Relaxed structures: La2AuAl7

In La2AuAl7, one Al atom in 28 (site 2 of 5) was replaced by Si, Ga or Pb. All runs used one cell of 40 atoms, in which the atoms and the lattice relaxed.

La2AuAl7 (P4mm), relaxed in PBEsol:
{"group": "P4mm", "cell": {"a": 4.331, "c": 10.98}, "sites": [["Al", "1a", 0, 0, 0.5984], ["Al", "1b", 0.5, 0.5, 0.1079], ["Al", "1b", 0.5, 0.5, 0.8777], ["Al", "2c", 0, 0.5, 0.2489], ["Al", "2c", 0, 0.5, 0.7409], ["Au", "1a", 0, 0, 0.3726], ["La", "1a", 0, 0, 0.9952], ["La", "1b", 0.5, 0.5, 0.5]]}

La2AuAl7 (P4mm), relaxed in HSE06:
{"group": "P4mm", "cell": {"a": 4.36, "c": 11.028}, "sites": [["Al", "1a", 0, 0, 0.5991], ["Al", "1b", 0.5, 0.5, 0.1078], ["Al", "1b", 0.5, 0.5, 0.8771], ["Al", "2c", 0, 0.5, 0.2487], ["Al", "2c", 0, 0.5, 0.7412], ["Au", "1a", 0, 0, 0.3723], ["La", "1a", 0, 0, 0.9953], ["La", "1b", 0.5, 0.5, 0.5]]}

La2AuAl7 (P4mm), relaxed in HSEsol:
{"group": "P4mm", "cell": {"a": 4.329, "c": 10.972}, "sites": [["Al", "1a", 0, 0, 0.5983], ["Al", "1b", 0.5, 0.5, 0.1078], ["Al", "1b", 0.5, 0.5, 0.8774], ["Al", "2c", 0, 0.5, 0.2492], ["Al", "2c", 0, 0.5, 0.741], ["Au", "1a", 0, 0, 0.3724], ["La", "1a", 0, 0, 0.9953], ["La", "1b", 0.5, 0.5, 0.4997]]}

Si substituting for Al (site 2 of 5) in La2AuAl7 (P4mm), 1 in 28, relaxed in r2SCAN:
{"group": "I4mm", "cell": {"a": 8.734, "c": 21.925}, "sites": [["Al", "2a", 0, 0, 0.1975], ["Al", "2a", 0, 0, 0.6957], ["Al", "2a", 0, 0, 0.8114], ["Al", "4b", 0, 0.5, 0.1961], ["Al", "4b", 0, 0.5, 0.3125], ["Al", "8c", 0.2485, 0.2485, 0.4495], ["Al", "8d", 0, 0.2445, 0.3783], ["Al", "8d", 0, 0.2484, 0.1261], ["Al", "8d", 0, 0.2493, 0.8795], ["Al", "8d", 0, 0.25, 0.626], ["Au", "8c", 0.2497, 0.2497, 0.064], ["La", "2a", 0, 0, 0.5018], ["La", "2a", 0, 0, 0.9989], ["La", "4b", 0, 0.5, 0.0001], ["La", "8c", 0.249, 0.249, 0.2528], ["Si", "2a", 0, 0, 0.3107]]}

Si substituting for Al (site 2 of 5) in La2AuAl7 (P4mm), 1 in 28, relaxed in PBEsol:
{"group": "I4mm", "cell": {"a": 8.653, "c": 21.89}, "sites": [["Al", "2a", 0, 0, 0.1974], ["Al", "2a", 0, 0, 0.6961], ["Al", "2a", 0, 0, 0.811], ["Al", "4b", 0, 0.5, 0.1962], ["Al", "4b", 0, 0.5, 0.3118], ["Al", "8c", 0.2485, 0.2485, 0.4501], ["Al", "8d", 0, 0.2444, 0.3782], ["Al", "8d", 0, 0.2485, 0.1259], ["Al", "8d", 0, 0.2496, 0.8797], ["Al", "8d", 0, 0.2497, 0.6258], ["Au", "8c", 0.2498, 0.2498, 0.0636], ["La", "2a", 0, 0, 0.5017], ["La", "2a", 0, 0, 0.9991], ["La", "4b", 0, 0.5, 0.0004], ["La", "8c", 0.2483, 0.2483, 0.2529], ["Si", "2a", 0, 0, 0.3097]]}

Si substituting for Al (site 2 of 5) in La2AuAl7 (P4mm), 1 in 28, relaxed in HSE06:
{"group": "I4mm", "cell": {"a": 8.72, "c": 21.943}, "sites": [["Al", "2a", 0, 0, 0.1976], ["Al", "2a", 0, 0, 0.696], ["Al", "2a", 0, 0, 0.8112], ["Al", "4b", 0, 0.5, 0.1962], ["Al", "4b", 0, 0.5, 0.3122], ["Al", "8c", 0.2484, 0.2484, 0.4497], ["Al", "8d", 0, 0.2444, 0.3781], ["Al", "8d", 0, 0.2483, 0.1261], ["Al", "8d", 0, 0.2494, 0.8795], ["Al", "8d", 0, 0.2497, 0.6259], ["Au", "8c", 0.2497, 0.2497, 0.0639], ["La", "2a", 0, 0, 0.5019], ["La", "2a", 0, 0, 0.999], ["La", "4b", 0, 0.5, 0.0004], ["La", "8c", 0.2488, 0.2488, 0.2526], ["Si", "2a", 0, 0, 0.3103]]}

Si substituting for Al (site 2 of 5) in La2AuAl7 (P4mm), 1 in 28, relaxed in HSEsol:
{"group": "I4mm", "cell": {"a": 8.657, "c": 21.839}, "sites": [["Al", "2a", 0, 0, 0.1976], ["Al", "2a", 0, 0, 0.6961], ["Al", "2a", 0, 0, 0.8111], ["Al", "4b", 0, 0.5, 0.1963], ["Al", "4b", 0, 0.5, 0.312], ["Al", "8c", 0.2484, 0.2484, 0.4502], ["Al", "8d", 0, 0.2444, 0.3782], ["Al", "8d", 0, 0.2484, 0.1258], ["Al", "8d", 0, 0.2495, 0.8796], ["Al", "8d", 0, 0.2497, 0.6257], ["Au", "8c", 0.2498, 0.2498, 0.0638], ["La", "2a", 0, 0, 0.5019], ["La", "2a", 0, 0, 0.9991], ["La", "4b", 0, 0.5, 0.0005], ["La", "8c", 0.2486, 0.2486, 0.2526], ["Si", "2a", 0, 0, 0.31]]}

Ga substituting for Al (site 2 of 5) in La2AuAl7 (P4mm), 1 in 28, relaxed in r2SCAN:
{"group": "I4mm", "cell": {"a": 8.727, "c": 22.01}, "sites": [["Al", "2a", 0, 0, 0.197], ["Al", "2a", 0, 0, 0.6956], ["Al", "2a", 0, 0, 0.8114], ["Al", "4b", 0, 0.5, 0.1961], ["Al", "4b", 0, 0.5, 0.312], ["Al", "8c", 0.2493, 0.2493, 0.45], ["Al", "8d", 0, 0.2474, 0.3787], ["Al", "8d", 0, 0.2491, 0.1261], ["Al", "8d", 0, 0.2495, 0.8795], ["Al", "8d", 0, 0.2503, 0.6258], ["Au", "8c", 0.2497, 0.2497, 0.0639], ["Ga", "2a", 0, 0, 0.311], ["La", "2a", 0, 0, 0.5008], ["La", "2a", 0, 0, 0.9994], ["La", "4b", 0, 0.5, 0.4999], ["La", "8c", 0.25, 0.25, 0.7526]]}

Ga substituting for Al (site 2 of 5) in La2AuAl7 (P4mm), 1 in 28, relaxed in PBEsol:
{"group": "I4mm", "cell": {"a": 8.656, "c": 21.922}, "sites": [["Al", "2a", 0, 0, 0.1972], ["Al", "2a", 0, 0, 0.6958], ["Al", "2a", 0, 0, 0.811], ["Al", "4b", 0, 0.5, 0.1962], ["Al", "4b", 0, 0.5, 0.3115], ["Al", "8c", 0.2493, 0.2493, 0.4505], ["Al", "8d", 0, 0.2474, 0.3787], ["Al", "8d", 0, 0.2489, 0.126], ["Al", "8d", 0, 0.2496, 0.8796], ["Al", "8d", 0, 0.2502, 0.6257], ["Au", "8c", 0.2497, 0.2497, 0.0637], ["Ga", "2a", 0, 0, 0.3105], ["La", "2a", 0, 0, 0.5009], ["La", "2a", 0, 0, 0.9996], ["La", "4b", 0, 0.5, 0.0001], ["La", "8c", 0.2498, 0.2498, 0.2526]]}

Ga substituting for Al (site 2 of 5) in La2AuAl7 (P4mm), 1 in 28, relaxed in HSE06:
{"group": "I4mm", "cell": {"a": 8.715, "c": 22.03}, "sites": [["Al", "2a", 0, 0, 0.197], ["Al", "2a", 0, 0, 0.6958], ["Al", "2a", 0, 0, 0.8112], ["Al", "4b", 0, 0.5, 0.1963], ["Al", "4b", 0, 0.5, 0.3117], ["Al", "8c", 0.2494, 0.2494, 0.4502], ["Al", "8d", 0, 0.2479, 0.3788], ["Al", "8d", 0, 0.2492, 0.126], ["Al", "8d", 0, 0.2496, 0.8794], ["Al", "8d", 0, 0.2502, 0.6258], ["Au", "8c", 0.2498, 0.2498, 0.0638], ["Ga", "2a", 0, 0, 0.3107], ["La", "2a", 0, 0, 0.5008], ["La", "2a", 0, 0, 0.9996], ["La", "4b", 0, 0.5, 0.0002], ["La", "8c", 0.2499, 0.2499, 0.2525]]}

Ga substituting for Al (site 2 of 5) in La2AuAl7 (P4mm), 1 in 28, relaxed in HSEsol:
{"group": "I4mm", "cell": {"a": 8.653, "c": 21.912}, "sites": [["Al", "2a", 0, 0, 0.1972], ["Al", "2a", 0, 0, 0.6959], ["Al", "2a", 0, 0, 0.811], ["Al", "4b", 0, 0.5, 0.1963], ["Al", "4b", 0, 0.5, 0.3116], ["Al", "8c", 0.2493, 0.2493, 0.4505], ["Al", "8d", 0, 0.2475, 0.3787], ["Al", "8d", 0, 0.2491, 0.1258], ["Al", "8d", 0, 0.2495, 0.8795], ["Al", "8d", 0, 0.2502, 0.6255], ["Au", "8c", 0.2498, 0.2498, 0.0638], ["Ga", "2a", 0, 0, 0.3106], ["La", "2a", 0, 0, 0.501], ["La", "2a", 0, 0, 0.9997], ["La", "4b", 0, 0.5, 0.0003], ["La", "8c", 0.2498, 0.2498, 0.2525]]}

Pb substituting for Al (site 2 of 5) in La2AuAl7 (P4mm), 1 in 28, relaxed in r2SCAN:
{"group": "I4mm", "cell": {"a": 8.786, "c": 22.103}, "sites": [["Al", "2a", 0, 0, 0.1916], ["Al", "2a", 0, 0, 0.6964], ["Al", "2a", 0, 0, 0.8128], ["Al", "4b", 0, 0.5, 0.1935], ["Al", "4b", 0, 0.5, 0.3082], ["Al", "8c", 0.2484, 0.2484, 0.9509], ["Al", "8d", 0, 0.2468, 0.6252], ["Al", "8d", 0, 0.2496, 0.1246], ["Al", "8d", 0, 0.2539, 0.8795], ["Al", "8d", 0, 0.2724, 0.3835], ["Au", "8c", 0.2493, 0.2493, 0.5643], ["La", "2a", 0, 0, 0.0002], ["La", "2a", 0, 0, 0.4973], ["La", "4b", 0, 0.5, 0.0034], ["La", "8c", 0.2468, 0.2468, 0.7503], ["Pb", "2a", 0, 0, 0.3152]]}

Pb substituting for Al (site 2 of 5) in La2AuAl7 (P4mm), 1 in 28, relaxed in PBEsol:
{"group": "I4mm", "cell": {"a": 8.709, "c": 22.041}, "sites": [["Al", "2a", 0, 0, 0.1915], ["Al", "2a", 0, 0, 0.6963], ["Al", "2a", 0, 0, 0.8117], ["Al", "4b", 0, 0.5, 0.194], ["Al", "4b", 0, 0.5, 0.3081], ["Al", "8c", 0.2481, 0.2481, 0.9515], ["Al", "8d", 0, 0.2474, 0.6252], ["Al", "8d", 0, 0.2506, 0.1244], ["Al", "8d", 0, 0.2524, 0.8795], ["Al", "8d", 0, 0.2707, 0.3837], ["Au", "8c", 0.2492, 0.2492, 0.564], ["La", "2a", 0, 0, 0.0007], ["La", "2a", 0, 0, 0.4978], ["La", "4b", 0, 0.5, 0.0031], ["La", "8c", 0.247, 0.247, 0.7504], ["Pb", "2a", 0, 0, 0.3143]]}

Pb substituting for Al (site 2 of 5) in La2AuAl7 (P4mm), 1 in 28, relaxed in HSE06:
{"group": "I4mm", "cell": {"a": 8.773, "c": 22.113}, "sites": [["Al", "2a", 0, 0, 0.1917], ["Al", "2a", 0, 0, 0.6962], ["Al", "2a", 0, 0, 0.812], ["Al", "4b", 0, 0.5, 0.1941], ["Al", "4b", 0, 0.5, 0.3085], ["Al", "8c", 0.2483, 0.2483, 0.9511], ["Al", "8d", 0, 0.2475, 0.6252], ["Al", "8d", 0, 0.2506, 0.1247], ["Al", "8d", 0, 0.2528, 0.8794], ["Al", "8d", 0, 0.2709, 0.3833], ["Au", "8c", 0.2493, 0.2493, 0.5642], ["La", "2a", 0, 0, 0.0004], ["La", "2a", 0, 0, 0.4977], ["La", "4b", 0, 0.5, 0.0032], ["La", "8c", 0.2468, 0.2468, 0.7503], ["Pb", "2a", 0, 0, 0.3145]]}

Pb substituting for Al (site 2 of 5) in La2AuAl7 (P4mm), 1 in 28, relaxed in HSEsol:
{"group": "I4mm", "cell": {"a": 8.708, "c": 22.002}, "sites": [["Al", "2a", 0, 0, 0.192], ["Al", "2a", 0, 0, 0.6962], ["Al", "2a", 0, 0, 0.8117], ["Al", "4b", 0, 0.5, 0.1942], ["Al", "4b", 0, 0.5, 0.3084], ["Al", "8c", 0.2483, 0.2483, 0.9515], ["Al", "8d", 0, 0.2476, 0.625], ["Al", "8d", 0, 0.2504, 0.1245], ["Al", "8d", 0, 0.2525, 0.8795], ["Al", "8d", 0, 0.2699, 0.3833], ["Au", "8c", 0.2494, 0.2494, 0.5642], ["La", "2a", 0, 0, 0.0004], ["La", "2a", 0, 0, 0.4981], ["La", "4b", 0, 0.5, 0.0032], ["La", "8c", 0.247, 0.247, 0.7504], ["Pb", "2a", 0, 0, 0.3142]]}
